Relaxed structures: Zr4InGe

The amount of Cd in Zr4InGe was varied, by putting it in place of one In atom in cells of 48 and 24 atoms. In each cell the atoms and the lattice relaxed.

Zr4InGe (P4/mcc), relaxed in r2SCAN+D3(BJ)-ATM:
{"group": "P4/mcc", "cell": {"a": 6.759, "c": 5.579}, "sites": [["Ge", "2c", 0.5, 0.5, 0.25], ["In", "2a", 0, 0, 0.25], ["Zr", "8m", 0.1626, 0.3587, 0]]}

Zr4InGe (P4/mcc), relaxed in HSE06:
{"group": "P4/mcc", "cell": {"a": 6.838, "c": 5.487}, "sites": [["Ge", "2c", 0.5, 0.5, 0.25], ["In", "2a", 0, 0, 0.25], ["Zr", "8m", 0.1603, 0.3577, 0]]}

Cd substituting for In in Zr4InGe (P4/mcc), 12.5% Cd, relaxed in r2SCAN:
{"group": "I422", "cell": {"a": 13.622, "c": 11.098}, "sites": [["Cd", "2b", 0, 0, 0.5], ["Ge", "8g", 0.2498, 0.2498, 0], ["Ge", "8j", 0.2499, 0.2501, 0.75], ["In", "2a", 0, 0, 0], ["In", "4c", 0, 0.5, 0], ["In", "4d", 0, 0.5, 0.25], ["In", "4e", 0, 0, 0.2518], ["Zr", "16k", 0.0805, 0.1788, 0.8746], ["Zr", "16k", 0.0806, 0.3209, 0.625], ["Zr", "16k", 0.0806, 0.3209, 0.1254], ["Zr", "16k", 0.0808, 0.1793, 0.3751]]}

Cd substituting for In in Zr4InGe (P4/mcc), 12.5% Cd, relaxed in PBEsol:
{"group": "I422", "cell": {"a": 13.444, "c": 11.027}, "sites": [["Cd", "2b", 0, 0, 0.5], ["Ge", "8g", 0.2498, 0.2498, 0], ["Ge", "8j", 0.2499, 0.2501, 0.75], ["In", "2a", 0, 0, 0], ["In", "4c", 0, 0.5, 0], ["In", "4d", 0, 0.5, 0.25], ["In", "4e", 0, 0, 0.2519], ["Zr", "16k", 0.0804, 0.1792, 0.8747], ["Zr", "16k", 0.0805, 0.3207, 0.6249], ["Zr", "16k", 0.0806, 0.3206, 0.1253], ["Zr", "16k", 0.0807, 0.1794, 0.3754]]}

Cd substituting for In in Zr4InGe (P4/mcc), 12.5% Cd, relaxed in r2SCAN+D3(BJ)-ATM:
{"group": "I422", "cell": {"a": 13.565, "c": 11.068}, "sites": [["Cd", "2b", 0, 0, 0.5], ["Ge", "8g", 0.2498, 0.2498, 0], ["Ge", "8j", 0.2499, 0.2501, 0.75], ["In", "2a", 0, 0, 0], ["In", "4c", 0, 0.5, 0], ["In", "4d", 0, 0.5, 0.25], ["In", "4e", 0, 0, 0.2517], ["Zr", "16k", 0.0804, 0.1789, 0.8746], ["Zr", "16k", 0.0804, 0.3208, 0.625], ["Zr", "16k", 0.0805, 0.3208, 0.1254], ["Zr", "16k", 0.0807, 0.1793, 0.3751]]}

Cd substituting for In in Zr4InGe (P4/mcc), 12.5% Cd, relaxed in HSE06:
{"group": "I422", "cell": {"a": 13.644, "c": 11.013}, "sites": [["Cd", "2b", 0, 0, 0.5], ["Ge", "8g", 0.2497, 0.2497, 0], ["Ge", "8j", 0.2499, 0.2501, 0.75], ["In", "2a", 0, 0, 0], ["In", "4c", 0, 0.5, 0], ["In", "4d", 0, 0.5, 0.25], ["In", "4e", 0, 0, 0.2516], ["Zr", "16k", 0.0803, 0.1788, 0.8739], ["Zr", "16k", 0.0803, 0.3208, 0.1258], ["Zr", "16k", 0.0805, 0.321, 0.6254], ["Zr", "16k", 0.0807, 0.1798, 0.3746]]}

Cd substituting for In in Zr4InGe (P4/mcc), 25% Cd, relaxed in r2SCAN:
{"group": "I422", "cell": {"a": 9.624, "c": 11.102}, "sites": [["Cd", "2a", 0, 0, 0], ["Ge", "4c", 0, 0.5, 0], ["Ge", "4d", 0, 0.5, 0.25], ["In", "2b", 0, 0, 0.5], ["In", "4e", 0, 0, 0.2481], ["Zr", "16k", 0.0985, 0.2594, 0.6257], ["Zr", "16k", 0.0986, 0.2601, 0.1259]]}

Cd substituting for In in Zr4InGe (P4/mcc), 25% Cd, relaxed in PBEsol:
{"group": "I422", "cell": {"a": 9.474, "c": 11.084}, "sites": [["Cd", "2a", 0, 0, 0], ["Ge", "4c", 0, 0.5, 0], ["Ge", "4d", 0, 0.5, 0.25], ["In", "2b", 0, 0, 0.5], ["In", "4e", 0, 0, 0.2483], ["Zr", "16k", 0.0986, 0.2606, 0.1253], ["Zr", "16k", 0.0989, 0.2602, 0.6251]]}

Cd substituting for In in Zr4InGe (P4/mcc), 25% Cd, relaxed in r2SCAN+D3(BJ)-ATM:
{"group": "I422", "cell": {"a": 9.582, "c": 11.077}, "sites": [["Cd", "2a", 0, 0, 0], ["Ge", "4c", 0, 0.5, 0], ["Ge", "4d", 0, 0.5, 0.25], ["In", "2b", 0, 0, 0.5], ["In", "4e", 0, 0, 0.2482], ["Zr", "16k", 0.0988, 0.26, 0.1259], ["Zr", "16k", 0.0988, 0.2593, 0.6257]]}

Cd substituting for In in Zr4InGe (P4/mcc), 25% Cd, relaxed in HSE06:
{"group": "I422", "cell": {"a": 9.644, "c": 11.013}, "sites": [["Cd", "2a", 0, 0, 0], ["Ge", "4c", 0, 0.5, 0], ["Ge", "4d", 0, 0.5, 0.25], ["In", "2b", 0, 0, 0.5], ["In", "4e", 0, 0, 0.2483], ["Zr", "16k", 0.0986, 0.2591, 0.6268], ["Zr", "16k", 0.0992, 0.2603, 0.1269]]}
